Relaxed crystal structures

TlAg3O3 (P-62m), relaxed in r2SCAN:
{"group": "P-62m", "cell": {"a": 6.454, "c": 3.259}, "sites": [["Tl", "1a", 0, 0, 0], ["Ag", "3g", 0.4254, 0, 0.5], ["O", "3g", 0.7506, 0, 0.5]]}

TlAg3O3 (R-3c), relaxed in r2SCAN:
{"group": "R-3c", "cell": {"a": 11.452, "c": 6.153}, "sites": [["Tl", "6b", 0, 0, 0], ["Ag", "18d", 0.5, 0, 0], ["O", "18e", 0.148, 0, 0.25]]}

TlAg3O3 (P2/c), relaxed in r2SCAN:
{"group": "P2/c", "cell": {"a": 10.549, "b": 3.519, "c": 6.16, "beta": 101.75}, "sites": [["Tl", "2e", 0, 0.2458, 0.25], ["Ag", "4g", 0.3005, 0.5873, 0.1818], ["Ag", "2d", 0.5, 0, 0], ["O", "4g", 0.1058, 0.7468, 0.1182], ["O", "2f", 0.5, 0.4104, 0.25]]}

TlAg3O3 (R3m), relaxed in r2SCAN:
{"group": "R3m", "cell": {"a": 3.66, "c": 31.388}, "sites": [["Tl", "3a", 0, 0, 0], ["Ag", "3a", 0, 0, 0.4317], ["Ag", "3a", 0, 0, 0.5683], ["Ag", "3a", 0, 0, 0.1668], ["O", "3a", 0, 0, 0.5], ["O", "3a", 0, 0, 0.3661], ["O", "3a", 0, 0, 0.6339]]}

TlAg3O3 (I4132), relaxed in r2SCAN:
{"group": "I4_132", "cell": {"a": 10.363}, "sites": [["Tl", "8a", 0.125, 0.125, 0.125], ["Ag", "24f", 0.865, 0, 0.25], ["O", "24g", 0.125, 0.0966, 0.3466]]}

TlAg3O3 (C2/m), relaxed in r2SCAN:
{"group": "C2/m", "cell": {"a": 7.029, "b": 10.605, "c": 6.164, "beta": 82.32}, "sites": [["Tl", "4i", 0.066, 0, 0.2466], ["Ag", "4e", 0.25, 0.25, 0], ["Ag", "4h", 0, 0.2808, 0.5], ["Ag", "4i", 0.511, 0, 0.2389], ["O", "8j", 0.2572, 0.154, 0.3084], ["O", "4i", 0.8061, 0, 0.116]]}

TlAg3O3 (P21/c), relaxed in r2SCAN:
{"group": "P2_1/c", "cell": {"a": 9.987, "b": 7.022, "c": 6.114, "beta": 94.18}, "sites": [["Tl", "4e", -0.0037, 0.3838, 0.2449], ["Ag", "4e", 0.302, 0.2799, 0.5114], ["Ag", "4e", 0.2846, 0.809, 0.8973], ["Ag", "4e", 0.4942, -0.0281, 0.2389], ["O", "4e", 0.1088, 0.3643, 0.5913], ["O", "4e", 0.1204, 0.8689, 0.6163], ["O", "4e", 0.5077, 0.2161, 0.4416]]}

TlAg3O3 (P2/c), relaxed in r2SCAN:
{"group": "P2/c", "cell": {"a": 20.916, "b": 3.508, "c": 6.162, "beta": 93.11}, "sites": [["Tl", "4g", 0.15, 0.2489, 0.1113], ["Ag", "2e", 0, 0.7607, 0.25], ["Ag", "4g", 0.2991, 0.5802, 0.964], ["Ag", "4g", 0.3988, 0.0011, 0.2294], ["Ag", "2b", 0.5, 0.5, 0], ["O", "4g", 0.0992, 0.7565, 0.2685], ["O", "4g", 0.2031, 0.7409, 0.9532], ["O", "4g", 0.3982, 0.407, 0.9786]]}

TlAg3O3 (Pbcm), relaxed in r2SCAN:
{"group": "Pbcm", "cell": {"a": 3.516, "b": 6.165, "c": 20.66}, "sites": [["Tl", "4c", 0.2458, 0.25, 0], ["Ag", "8e", 0.5868, 0.0761, 0.1502], ["Ag", "4d", 0.0018, 0.3233, 0.25], ["O", "8e", 0.7466, 0.0813, 0.0529], ["O", "4d", 0.4095, 0.0722, 0.25]]}

TlAg3O3 (P63/m), relaxed in r2SCAN:
{"group": "P6_3/m", "cell": {"a": 6.437, "c": 6.007}, "sites": [["Tl", "2b", 0, 0, 0], ["Ag", "6g", 0.5, 0, 0], ["O", "6h", 0.3074, 0.0836, 0.25]]}

TlAg3O3 (C2/c), relaxed in r2SCAN:
{"group": "C2/c", "cell": {"a": 17.451, "b": 8.405, "c": 5.915, "beta": 89.67}, "sites": [["Tl", "8f", 0.077, 0.1159, 0.0565], ["Ag", "8f", 0.0736, 0.474, 0.3601], ["Ag", "8f", 0.1723, 0.2465, 0.5856], ["Ag", "8f", 0.2385, 0.4407, 0.0784], ["O", "4e", 0, 0.2893, 0.25], ["O", "4e", 0, 0.9382, 0.25], ["O", "8f", 0.1432, 0.3274, 0.9307], ["O", "8f", 0.1555, 0.0542, 0.3498]]}
